Relaxed structures from a DFT study of an O vacancy near the interface of SiO2 on Si0.5Ge0.5(001) strained to Si

They can include metastable forms and reference structures, such as a clean host or a free molecule. Learned potentials proposed many of the starting structures, and made any amorphous part.

A periodic cell (Ge44H6O68Si89, charge -2), relaxed in r2SCAN:
207
Lattice="10.8886 0 0 0 10.8886 0 0.5626 0.159 30.5215" pbc="T T T"
O 8.408 2.599 0.32
Ge 10.653 7.142 0.355
O 2.963 8.248 0.376
Si 9.065 8.939 0.412
Si 1.348 1.055 0.679
Si 9.476 3.788 0.735
Si 7.407 7.282 0.721
Si 7.285 1.501 0.778
Si 4.291 4.282 0.78
Si 4.066 9.403 0.782
Si 1.795 7.571 1.368
Si 8.496 5.558 1.937
Ge 0.264 2.697 2.016
Si 8.4 10.67 2.016
Ge 5.732 2.827 2.068
Ge 5.688 8.206 2.052
Si 2.828 10.825 2.128
Si 2.839 5.553 2.162
Ge 9.937 7.005 3.253
Si 1.628 9.149 3.282
Ge 9.78 1.203 3.38
Ge 4.243 1.402 3.392
Si 7.179 4.152 3.42
Si 1.567 4.073 3.47
Ge 4.401 6.73 3.513
Si 7.02 9.509 3.52
Ge 0.223 10.583 4.717
Si 2.916 2.731 4.846
Si 8.447 2.676 4.763
Ge 0.126 5.426 4.793
Si 8.392 8.099 4.818
Ge 5.604 10.87 4.838
Ge 5.739 5.316 4.904
Si 3.008 8.104 4.862
Ge 1.575 1.215 6.134
Ge 7.06 1.353 6.201
Si 9.723 4.015 6.215
Ge 1.608 6.727 6.22
Si 9.673 9.437 6.239
Si 4.261 4.043 6.267
Ge 7.068 6.778 6.276
Si 4.26 9.493 6.259
Ge 0.205 2.638 7.59
Ge 5.669 2.715 7.644
Si 8.379 5.338 7.633
Ge 0.212 8.129 7.626
Si 2.896 10.808 7.631
Si 8.361 10.821 7.621
Si 2.914 5.364 7.664
Ge 5.636 8.147 7.658
Ge 4.241 1.319 9.009
Si 1.587 3.986 9.022
Ge 9.715 6.722 9.03
Si 1.56 9.481 9.049
Si 7.016 9.5 9.044
Ge 9.672 1.315 9.062
Si 7.035 4.055 9.067
Ge 4.225 6.776 9.082
Si 2.937 2.699 10.444
Ge 0.196 5.314 10.436
Si 8.352 8.121 10.396
Ge 5.603 10.838 10.438
Si 8.349 2.72 10.48
Ge 5.639 5.381 10.472
Si 2.882 8.17 10.474
Ge 11.063 10.802 10.47
Si 9.635 9.443 11.818
Ge 1.597 1.319 11.852
Ge 6.948 1.365 11.874
Si 4.252 4.042 11.868
Si 9.693 4.043 11.891
Ge 1.565 6.729 11.85
Ge 7.042 6.78 11.871
Si 4.204 9.541 11.86
Ge 10.973 8.068 13.219
Ge 5.614 8.212 13.205
Si 8.254 10.768 13.173
Ge 11.101 2.697 13.263
Si 2.938 5.376 13.262
Si 8.368 5.387 13.303
Si 2.891 10.854 13.329
Ge 5.589 2.765 13.373
Ge 9.627 1.223 14.506
Ge 4.279 6.828 14.632
Si 1.467 9.414 14.557
Si 1.608 4.052 14.665
Si 6.936 9.517 14.674
Ge 4.186 1.382 14.826
Si 7.035 4.127 14.755
Ge 9.643 6.758 14.794
Si 10.941 10.688 15.87
Si 8.392 2.635 15.97
Si 2.802 8.142 15.976
Ge 11.142 5.363 16.109
Ge 5.82 5.689 16.136
Si 8.255 8.21 16.109
Si 3.035 2.974 16.229
Ge 5.641 10.879 16.172
O 1.076 0.839 16.622
Si 10.091 3.583 17.26
Si 3.975 9.612 17.328
Si 7.33 1.155 17.433
Si 4.234 4.586 17.372
Si 1.83 6.562 17.423
Si 9.435 9.731 17.375
Si 0.816 1.978 17.742
O 2.312 2.624 17.723
Ge 6.906 7.185 17.807
O 3.07 5.615 17.941
O 8.425 10.917 17.941
H 3.064 10.569 18.016
H 9.649 3.976 18.612
O 6.824 2.004 18.742
O 5.014 3.958 18.662
O 10.005 8.95 18.711
O 1.105 7.179 18.755
Si 5.282 8.575 18.893
O 0.373 1.213 19.101
Si 6.327 3.394 19.406
O 7.544 4.476 19.462
O 9.577 6.408 19.499
Si 10.628 7.656 19.469
Si 7.987 6.04 19.673
O 5.874 9.866 19.754
O 4.612 7.586 20.031
Si 10.919 1.237 20.672
O 5.854 3.094 20.91
O 9.315 1.183 20.976
O 11.006 8.134 20.971
Si 5.584 10.429 21.249
O 4.599 0.817 21.342
O 0.656 2.592 21.263
O 7.7 6.369 21.255
O 0.667 10.768 21.31
O 3.245 3.025 21.528
Si 4.457 7.703 21.642
Si 4.695 2.38 21.773
O 6.993 10.922 21.843
Si 10.869 9.432 21.927
O 1.539 4.979 21.977
O 2.94 7.311 22.046
Si 8.551 0.285 22.105
Si 1.775 3.364 22.13
O 4.871 9.219 22.073
O 9.286 9.73 22.14
O 5.418 6.667 22.404
Si 6.929 6.183 22.676
Si 2.262 6.105 22.892
O 6.927 4.639 23.181
O 5.172 2.595 23.306
O 0.662 9.15 23.354
O 8.7 1.039 23.516
O 1.576 2.825 23.637
O 3.423 5.3 23.679
O 7.54 7.125 23.841
O 1.257 6.704 23.998
Si 6.155 3.58 24.149
H 1.958 3.281 24.396
Si 0.526 8.045 24.526
O 9.884 7.676 24.785
Si 8.068 1.28 24.982
O 7.192 2.643 24.953
O 5.278 4.416 25.224
Si 3.866 5.202 25.227
Si 8.393 7.288 25.216
O 7.132 10.881 25.352
O 4.005 6.685 25.835
O 2.679 4.342 25.912
O 1.167 8.617 25.871
O 9.32 1.482 25.982
O 8.367 5.85 25.965
O 7.846 8.483 26.176
O 5.336 8.941 26.226
H 2.641 10.636 26.239
Si 6.773 9.69 26.409
O 0.563 3.051 26.709
Si 1.994 9.518 26.938
Si 4.441 7.783 26.952
Si 10.027 2.383 27.14
Si 1.857 3.875 27.237
O 9.016 3.623 27.395
Si 8.68 5.209 27.432
O 3.136 8.525 27.554
O 6.755 10.427 27.848
O 2.827 2.85 28.028
O 5.003 4.284 28.036
O 9.908 6.063 28.037
O 1.505 5.201 28.094
O 5.259 6.965 28.086
O 1.002 10.113 28.058
O 7.357 5.373 28.321
O 10.316 1.363 28.359
O 5.095 1.591 28.46
Si 4.288 2.979 28.715
Si 5.807 5.553 28.678
Si 6.047 0.389 29.04
Si 11.154 5.739 29.066
Si 10.869 10.889 29.058
O 9.631 9.923 29.464
O 10.725 4.337 29.815
O 7.205 1.081 29.908
H 7.531 7.166 29.858
O 5.175 10.234 29.905
H 2.699 1.645 30.05
O 4.147 3.345 30.286
O 5.614 5.497 30.282
O 0.72 0.332 30.459

A periodic cell (Ge44H6O68Si89, charge -1, net moment 1 μB), relaxed in r2SCAN:
207
Lattice="10.8886 0 0 0 10.8886 0 0.5626 0.159 30.5215" pbc="T T T"
Ge 10.761 7.338 0.194
O 8.39 2.599 0.341
O 2.987 8.222 0.418
Si 9.012 8.946 0.392
Si 1.327 1.046 0.664
Si 7.387 7.253 0.717
Si 7.262 1.495 0.774
Si 9.451 3.775 0.786
Si 4.265 4.278 0.771
Si 4.075 9.403 0.779
Si 1.808 7.578 1.419
Ge 0.261 2.679 2.026
Si 8.402 5.509 1.996
Si 8.387 10.668 2.012
Ge 5.698 2.808 2.056
Ge 5.694 8.208 2.052
Si 2.829 10.831 2.111
Si 2.824 5.535 2.173
Ge 9.947 6.944 3.196
Si 1.657 9.175 3.299
Ge 9.782 1.183 3.38
Ge 4.24 1.382 3.397
Si 7.13 4.097 3.44
Si 1.57 4.047 3.483
Ge 4.401 6.723 3.502
Si 7.03 9.499 3.517
Ge 0.232 10.582 4.727
Si 8.453 2.655 4.767
Ge 0.134 5.412 4.791
Si 8.434 8.086 4.767
Ge 5.614 10.857 4.841
Si 2.926 2.713 4.851
Ge 5.731 5.316 4.909
Si 3.025 8.101 4.864
Ge 1.587 1.206 6.142
Ge 7.062 1.343 6.205
Si 9.728 4.004 6.214
Ge 1.615 6.721 6.211
Ge 7.104 6.768 6.248
Si 9.69 9.415 6.231
Si 4.268 4.026 6.269
Si 4.275 9.484 6.264
Ge 0.22 2.633 7.591
Ge 5.678 2.707 7.649
Si 8.39 5.328 7.632
Ge 0.226 8.118 7.627
Ge 5.671 8.143 7.645
Si 2.909 10.797 7.635
Si 8.37 10.805 7.612
Si 2.923 5.359 7.657
Ge 4.25 1.311 9.011
Ge 9.688 1.301 9.049
Si 1.599 3.983 9.024
Ge 9.727 6.713 9.027
Si 1.573 9.472 9.049
Si 7.032 9.494 9.047
Si 7.045 4.046 9.067
Ge 4.253 6.766 9.063
Si 2.947 2.692 10.445
Ge 0.209 5.311 10.438
Si 8.367 8.113 10.395
Ge 5.613 10.832 10.44
Si 8.362 2.704 10.473
Ge 5.651 5.373 10.471
Si 2.905 8.161 10.464
Ge 11.076 10.795 10.467
Ge 1.583 6.724 11.846
Si 9.647 9.438 11.816
Ge 1.607 1.313 11.852
Ge 6.96 1.358 11.873
Si 4.264 4.036 11.868
Si 9.709 4.028 11.885
Ge 7.05 6.776 11.869
Si 4.218 9.532 11.86
Ge 10.995 8.069 13.213
Ge 5.625 8.205 13.208
Si 8.265 10.762 13.174
Ge 11.114 2.689 13.265
Si 2.951 5.372 13.264
Si 8.38 5.38 13.292
Si 2.905 10.849 13.327
Ge 5.604 2.76 13.37
Ge 9.637 1.219 14.506
Ge 4.291 6.822 14.635
Si 1.482 9.412 14.559
Si 1.619 4.047 14.664
Si 6.947 9.511 14.675
Ge 4.202 1.376 14.821
Si 7.048 4.123 14.751
Ge 9.662 6.752 14.777
Si 10.953 10.688 15.87
Si 8.403 2.631 15.97
Si 2.815 8.136 15.978
Ge 11.154 5.361 16.105
Ge 5.834 5.685 16.137
Si 8.27 8.203 16.104
Si 3.046 2.968 16.227
Ge 5.652 10.874 16.172
O 1.087 0.844 16.614
Si 10.1 3.584 17.257
Si 3.985 9.609 17.329
Si 7.34 1.151 17.435
Si 4.246 4.578 17.372
Si 1.839 6.558 17.426
Si 9.448 9.725 17.374
Si 0.825 1.979 17.74
O 2.323 2.622 17.719
Ge 6.921 7.182 17.808
O 3.081 5.609 17.932
O 8.433 10.91 17.931
H 3.07 10.571 18.005
H 9.654 3.982 18.606
O 6.836 2 18.742
O 5.026 3.951 18.66
O 10.016 8.942 18.704
O 1.113 7.17 18.757
Si 5.294 8.576 18.897
O 0.37 1.212 19.091
Si 6.337 3.389 19.41
O 7.553 4.472 19.461
O 9.584 6.406 19.507
Si 10.637 7.652 19.474
Si 7.996 6.034 19.68
O 5.881 9.871 19.752
O 4.626 7.585 20.031
Si 10.919 1.244 20.666
O 5.861 3.092 20.912
O 9.315 1.195 20.974
O 11.011 8.141 20.972
O 0.659 2.602 21.246
Si 5.585 10.437 21.247
O 4.595 0.822 21.337
O 7.696 6.367 21.256
O 0.668 10.777 21.303
O 3.246 3.036 21.519
Si 4.459 7.709 21.642
Si 4.692 2.384 21.77
O 6.992 10.935 21.843
Si 10.868 9.444 21.923
O 1.537 4.989 21.965
O 2.941 7.318 22.041
Si 8.55 0.297 22.103
Si 1.774 3.374 22.117
O 4.873 9.224 22.069
O 9.285 9.742 22.135
O 5.416 6.674 22.413
Si 6.925 6.184 22.679
Si 2.254 6.115 22.884
O 6.916 4.644 23.19
O 5.16 2.6 23.307
O 0.656 9.166 23.353
O 8.697 1.051 23.516
O 1.568 2.836 23.625
O 3.407 5.307 23.683
O 7.545 7.126 23.843
O 1.245 6.714 23.986
Si 6.137 3.586 24.152
H 1.944 3.296 24.382
Si 0.522 8.057 24.519
O 9.882 7.694 24.8
Si 8.057 1.292 24.977
O 7.175 2.65 24.96
O 5.257 4.421 25.23
Si 3.853 5.221 25.229
Si 8.391 7.298 25.216
O 7.128 10.889 25.35
O 4 6.707 25.831
O 2.658 4.392 25.94
O 1.173 8.624 25.864
O 9.306 1.502 25.987
O 8.375 5.863 25.977
O 7.831 8.487 26.179
O 5.322 8.96 26.235
H 2.617 10.666 26.263
Si 6.765 9.699 26.403
O 0.539 3.089 26.72
Si 1.979 9.53 26.938
Si 4.426 7.8 26.952
Si 10.011 2.399 27.141
Si 1.835 3.905 27.251
O 9.002 3.636 27.427
Si 8.656 5.219 27.442
O 3.122 8.542 27.564
O 6.75 10.438 27.844
O 2.796 2.868 28.038
O 4.978 4.287 28.04
O 1.473 5.218 28.142
O 9.87 6.076 28.088
O 5.229 6.975 28.096
O 0.966 10.098 28.063
O 7.326 5.383 28.32
O 10.312 1.38 28.362
O 5.067 1.591 28.46
Si 4.263 2.98 28.711
Si 5.777 5.56 28.675
Si 6.031 0.393 29.028
Si 11.114 5.736 29.095
Si 10.842 10.895 29.051
O 9.584 9.944 29.459
O 7.184 1.09 29.904
O 10.71 4.371 29.891
H 7.512 7.134 29.857
O 5.168 10.23 29.899
H 2.668 1.634 30.029
O 4.123 3.336 30.288
O 5.59 5.497 30.284
O 0.691 0.317 30.463

A periodic cell (Ge44H6O68Si89), relaxed in r2SCAN:
207
Lattice="10.8886 0 0 0 10.8886 0 0.5626 0.159 30.5215" pbc="T T T"
O 2.772 8.065 0.026
O 8.393 2.67 0.233
Si 1.585 6.932 0.414
Si 3.848 9.223 0.547
Si 4.405 4.145 0.625
Si 1.314 1.221 0.703
Si 9.111 9.096 0.728
Si 7.288 1.554 0.767
Si 7.47 7.343 0.755
Si 9.453 3.778 0.87
Si 2.753 5.358 1.824
Ge 0.104 8.141 1.879
Ge 5.559 8.194 1.907
Si 8.27 5.474 1.992
Si 2.789 10.812 1.963
Ge 5.71 2.787 2.05
Si 8.26 10.808 2.109
Ge 0.085 2.584 2.188
Ge 4.2 1.338 3.323
Ge 4.162 6.722 3.277
Si 1.516 4.046 3.38
Ge 9.685 6.759 3.41
Si 1.461 9.476 3.369
Si 6.836 9.528 3.447
Si 6.999 4.136 3.481
Ge 9.6 1.223 3.569
Si 2.851 8.138 4.72
Si 2.875 2.722 4.763
Ge 0.153 5.367 4.832
Ge 5.519 5.405 4.819
Si 8.274 8.17 4.765
Si 8.306 2.737 4.855
Ge 0.132 10.741 4.898
Ge 5.511 10.871 4.856
Ge 1.53 1.336 6.194
Ge 6.941 1.367 6.239
Si 4.17 4.046 6.224
Si 9.65 4.042 6.249
Ge 1.546 6.787 6.201
Ge 6.948 6.799 6.202
Si 4.131 9.48 6.199
Si 9.584 9.45 6.256
Ge 0.148 2.708 7.645
Si 2.848 5.393 7.629
Si 8.281 5.386 7.605
Ge 11.015 8.14 7.63
Ge 5.558 8.191 7.619
Si 2.822 10.825 7.614
Si 8.272 10.84 7.632
Ge 5.566 2.748 7.651
Ge 4.161 1.332 9.007
Si 1.53 4.053 9.043
Ge 9.629 6.742 9.025
Ge 4.187 6.783 9.046
Si 1.49 9.505 9.035
Si 6.931 9.526 9.044
Ge 9.618 1.326 9.054
Si 6.968 4.075 9.05
Si 2.873 2.725 10.441
Ge 11.018 5.36 10.446
Si 2.84 8.189 10.44
Si 8.285 8.152 10.39
Ge 5.538 10.873 10.442
Si 8.292 2.737 10.463
Ge 5.589 5.402 10.466
Ge 11.01 10.825 10.47
Ge 1.526 6.763 11.838
Si 9.583 9.466 11.814
Ge 1.546 1.341 11.852
Ge 6.9 1.387 11.87
Si 9.648 4.049 11.88
Si 4.208 4.055 11.863
Ge 6.991 6.801 11.866
Si 4.154 9.553 11.851
Ge 10.953 8.108 13.208
Ge 5.574 8.236 13.201
Si 8.207 10.792 13.173
Ge 11.058 2.716 13.264
Si 2.902 5.404 13.251
Si 8.33 5.405 13.284
Si 2.855 10.875 13.321
Ge 5.55 2.782 13.372
Ge 9.592 1.236 14.502
Si 1.583 4.07 14.65
Ge 4.26 6.841 14.629
Si 1.452 9.434 14.562
Si 7.007 4.141 14.743
Si 6.901 9.531 14.679
Ge 4.162 1.383 14.827
Ge 9.633 6.773 14.756
Si 10.927 10.715 15.865
Si 8.363 2.651 15.963
Si 2.803 8.163 15.979
Ge 11.124 5.385 16.088
Ge 5.814 5.708 16.13
Si 8.261 8.229 16.083
Si 3.018 2.993 16.216
Ge 5.608 10.88 16.193
O 1.069 0.884 16.577
Si 10.067 3.611 17.236
Si 7.311 1.166 17.433
Si 4.232 4.595 17.364
Si 1.827 6.574 17.4
Si 3.979 9.587 17.388
Si 9.432 9.748 17.371
Si 0.793 2.009 17.711
O 2.289 2.657 17.705
Ge 6.955 7.178 17.792
O 3.064 5.625 17.917
O 8.408 10.925 17.92
H 3.056 10.539 18.069
O 5.02 3.966 18.645
H 9.635 4.004 18.589
O 6.82 2.012 18.744
O 1.113 7.202 18.723
O 9.995 8.955 18.697
Si 5.367 8.558 18.92
O 11.207 1.231 19.047
Si 6.329 3.408 19.404
O 7.552 4.484 19.449
O 9.607 6.415 19.5
Si 10.645 7.672 19.457
Si 8.024 6.032 19.692
O 5.97 9.859 19.751
O 4.829 7.524 20.088
Si 10.941 1.265 20.636
O 5.859 3.126 20.908
O 11.06 8.16 20.943
O 9.356 1.209 21.02
O 0.694 2.631 21.179
Si 5.679 10.429 21.247
O 0.729 10.803 21.24
O 4.676 0.803 21.295
O 7.772 6.325 21.288
O 3.273 2.977 21.552
Si 4.621 7.689 21.693
Si 4.734 2.352 21.765
O 1.621 4.999 21.894
Si 10.968 9.468 21.891
O 7.073 10.922 21.875
O 3.089 7.293 22.021
Si 1.797 3.38 22.082
O 4.976 9.225 22.084
Si 8.628 0.289 22.152
O 9.394 9.749 22.176
O 5.578 6.72 22.556
Si 7.063 6.112 22.739
Si 2.358 6.097 22.826
O 6.995 4.548 23.172
O 5.231 2.518 23.298
O 0.854 9.196 23.274
O 8.778 1.011 23.584
O 1.508 2.887 23.593
O 3.492 5.255 23.62
O 1.36 6.714 23.93
O 7.79 6.908 23.952
Si 6.21 3.501 24.138
H 1.929 3.32 24.342
Si 0.721 8.103 24.451
O 10.068 7.836 24.768
Si 8.161 1.268 25.048
O 7.217 2.58 24.998
O 5.328 4.358 25.194
Si 3.946 5.179 25.159
Si 8.677 7.236 25.268
O 7.31 10.837 25.499
O 4.139 6.654 25.773
O 1.446 8.646 25.77
O 2.735 4.377 25.882
O 9.4 1.589 26.039
O 8.928 5.882 26.136
O 8.008 8.37 26.222
O 5.499 8.888 26.245
H 2.87 10.638 26.428
Si 6.959 9.579 26.467
O 0.824 2.829 26.781
Si 4.613 7.697 26.917
Si 2.193 9.449 26.954
Si 10.224 2.326 27.214
Si 2.111 3.704 27.212
O 9.444 3.689 27.64
Si 9.127 5.287 27.634
O 3.3 8.404 27.565
O 3.23 2.712 27.814
O 5.48 4.143 27.942
O 5.463 6.838 28.009
O 6.984 10.167 27.981
O 1.106 9.915 28.067
O 5.417 1.432 28.245
O 1.799 4.893 28.271
O 10.404 1.195 28.371
O 7.718 5.474 28.409
O 10.348 6.116 28.363
Si 4.678 2.845 28.511
Si 6.121 5.482 28.622
Si 6.164 0.211 29.018
Si 11.035 10.755 29.069
Si 0.771 5.674 29.273
O 9.903 9.752 29.673
H 7.734 7.307 29.844
O 5.071 10.167 29.78
O 7.216 0.907 30.02
O 4.487 3.132 30.094
H 2.461 2.288 30.235
O 5.782 5.407 30.216
O 11.024 4.544 30.255
O 0.969 0.307 30.382

A periodic cell (Ge44H6O68Si89), relaxed in r2SCAN:
207
Lattice="10.8886 0 0 0 10.8886 0 0.5626 0.159 30.5215" pbc="T T T"
O 8.367 2.533 0.328
O 2.947 8.233 0.403
Si 8.959 8.961 0.422
Ge 10.676 7.318 0.529
Si 1.289 1.053 0.655
Si 7.317 7.251 0.688
Si 4.049 9.411 0.744
Si 7.217 1.462 0.774
Si 9.395 3.706 0.819
Si 4.261 4.274 0.751
Si 1.854 7.591 1.481
Si 8.224 5.407 1.948
Ge 5.651 2.771 2.037
Ge 5.654 8.214 2.043
Si 8.351 10.674 2.022
Ge 0.231 2.657 2.051
Si 2.818 10.845 2.08
Si 2.841 5.524 2.17
Ge 9.823 6.75 3.092
Si 1.711 9.205 3.333
Ge 9.773 1.155 3.395
Ge 4.229 1.354 3.395
Si 1.593 4.019 3.461
Si 7.055 4.021 3.455
Ge 4.406 6.711 3.509
Si 7 9.499 3.497
Ge 0.171 5.399 4.745
Si 8.462 8.105 4.681
Ge 0.252 10.585 4.737
Si 8.446 2.633 4.765
Si 2.937 2.697 4.848
Ge 5.611 10.851 4.849
Ge 5.724 5.301 4.918
Si 3.06 8.106 4.879
Ge 1.602 1.205 6.147
Ge 7.058 1.337 6.21
Si 9.729 4.008 6.18
Ge 1.616 6.736 6.191
Ge 7.153 6.75 6.196
Si 9.708 9.396 6.205
Si 4.263 4.014 6.274
Si 4.299 9.48 6.282
Ge 0.232 2.647 7.572
Si 8.41 5.326 7.617
Si 2.917 5.357 7.641
Ge 0.227 8.109 7.624
Ge 5.724 8.137 7.621
Si 2.921 10.793 7.64
Si 8.377 10.789 7.592
Ge 5.677 2.701 7.654
Ge 4.256 1.306 9.017
Ge 9.699 1.298 9.021
Si 1.604 3.986 9.021
Ge 9.736 6.705 9.027
Ge 4.278 6.759 9.028
Si 1.58 9.468 9.041
Si 7.053 9.488 9.045
Si 7.056 4.044 9.053
Si 2.953 2.692 10.441
Ge 0.219 5.308 10.439
Si 8.381 8.108 10.395
Si 2.928 8.155 10.44
Ge 5.626 10.826 10.435
Si 8.372 2.697 10.455
Ge 5.661 5.37 10.457
Ge 0.197 10.8 10.453
Ge 1.613 1.314 11.846
Ge 1.603 6.724 11.833
Si 9.66 9.441 11.808
Ge 6.972 1.356 11.864
Si 4.275 4.035 11.859
Si 9.715 4.02 11.877
Ge 7.055 6.775 11.863
Si 4.227 9.525 11.851
Ge 11.016 8.075 13.2
Ge 5.631 8.203 13.205
Si 8.273 10.76 13.167
Ge 11.119 2.687 13.262
Si 2.964 5.372 13.257
Si 8.387 5.376 13.281
Si 2.915 10.847 13.317
Ge 5.615 2.759 13.361
Ge 9.64 1.218 14.501
Ge 4.3 6.821 14.636
Si 1.496 9.414 14.556
Si 1.629 4.049 14.653
Si 7.055 4.125 14.745
Si 6.954 9.51 14.671
Ge 4.212 1.375 14.812
Ge 9.673 6.755 14.758
Si 10.961 10.69 15.864
Si 8.408 2.633 15.963
Si 2.826 8.139 15.979
Ge 11.164 5.367 16.089
Ge 5.844 5.686 16.137
Si 8.28 8.202 16.095
Si 3.055 2.97 16.219
Ge 5.659 10.873 16.168
O 1.092 0.856 16.596
Si 10.105 3.595 17.242
Si 3.996 9.609 17.333
Si 7.345 1.154 17.433
Si 4.254 4.579 17.369
Si 1.844 6.561 17.424
Si 9.456 9.726 17.368
Si 0.827 1.988 17.726
O 2.327 2.627 17.706
Ge 6.936 7.181 17.809
O 3.087 5.61 17.923
O 8.439 10.91 17.919
H 3.076 10.574 17.997
H 9.656 4.001 18.587
O 6.841 2.001 18.739
O 5.034 3.95 18.653
O 10.02 8.938 18.694
O 1.113 7.166 18.753
Si 5.31 8.578 18.903
O 0.359 1.222 19.071
Si 6.342 3.388 19.413
O 7.559 4.47 19.463
O 9.588 6.409 19.52
Si 10.64 7.655 19.475
Si 8.002 6.03 19.693
O 5.898 9.873 19.752
O 4.653 7.58 20.038
Si 10.915 1.26 20.649
O 5.858 3.096 20.913
O 9.314 1.21 20.966
O 11.016 8.158 20.967
O 0.657 2.62 21.22
Si 5.595 10.444 21.246
O 4.598 0.823 21.322
O 7.695 6.353 21.271
O 0.673 10.796 21.282
O 3.242 3.038 21.519
Si 4.474 7.713 21.649
Si 4.687 2.382 21.765
O 6.997 10.948 21.849
O 1.537 5.002 21.947
Si 10.878 9.466 21.912
O 2.954 7.322 22.039
Si 8.555 0.318 22.104
Si 1.767 3.386 22.102
O 4.884 9.231 22.068
O 9.298 9.765 22.143
O 5.423 6.685 22.439
Si 6.927 6.175 22.696
Si 2.25 6.123 22.872
O 6.896 4.636 23.209
O 5.149 2.588 23.306
O 0.683 9.195 23.337
O 8.702 1.085 23.514
O 1.541 2.852 23.611
O 3.381 5.301 23.691
O 7.563 7.094 23.87
O 1.237 6.731 23.968
Si 6.111 3.576 24.162
H 1.906 3.321 24.366
Si 0.536 8.086 24.497
O 9.892 7.749 24.79
Si 8.065 1.313 24.976
O 7.151 2.65 24.98
O 5.216 4.399 25.241
Si 3.836 5.241 25.232
Si 8.423 7.304 25.226
O 7.165 10.888 25.348
O 4.031 6.735 25.802
O 1.196 8.643 25.846
O 9.308 1.552 25.991
O 2.622 4.49 26
O 8.476 5.883 26.018
O 7.836 8.476 26.195
O 5.332 8.98 26.229
H 2.611 10.701 26.292
Si 6.783 9.701 26.391
O 0.529 3.141 26.779
Si 4.436 7.817 26.935
Si 1.988 9.538 26.932
Si 10.008 2.418 27.167
Si 1.822 3.963 27.302
O 9.01 3.654 27.503
Si 8.683 5.242 27.492
O 3.131 8.551 27.556
O 6.76 10.438 27.836
O 2.793 2.899 28.043
O 4.995 4.287 28.038
O 5.215 6.983 28.094
O 0.97 10.059 28.082
O 9.863 6.096 28.222
O 1.463 5.246 28.26
O 7.326 5.419 28.323
O 10.309 1.353 28.359
O 5.055 1.587 28.445
Si 4.267 2.986 28.695
Si 5.774 5.573 28.665
Si 6.007 0.378 29
Si 10.84 10.87 29.046
Si 11.092 5.713 29.222
O 9.604 9.889 29.465
H 7.44 7.192 29.821
O 7.147 1.045 29.915
O 5.13 10.209 29.855
H 2.608 1.682 30.023
O 10.705 4.325 29.965
O 4.124 3.328 30.278
O 5.589 5.498 30.279
O 0.673 0.292 30.471
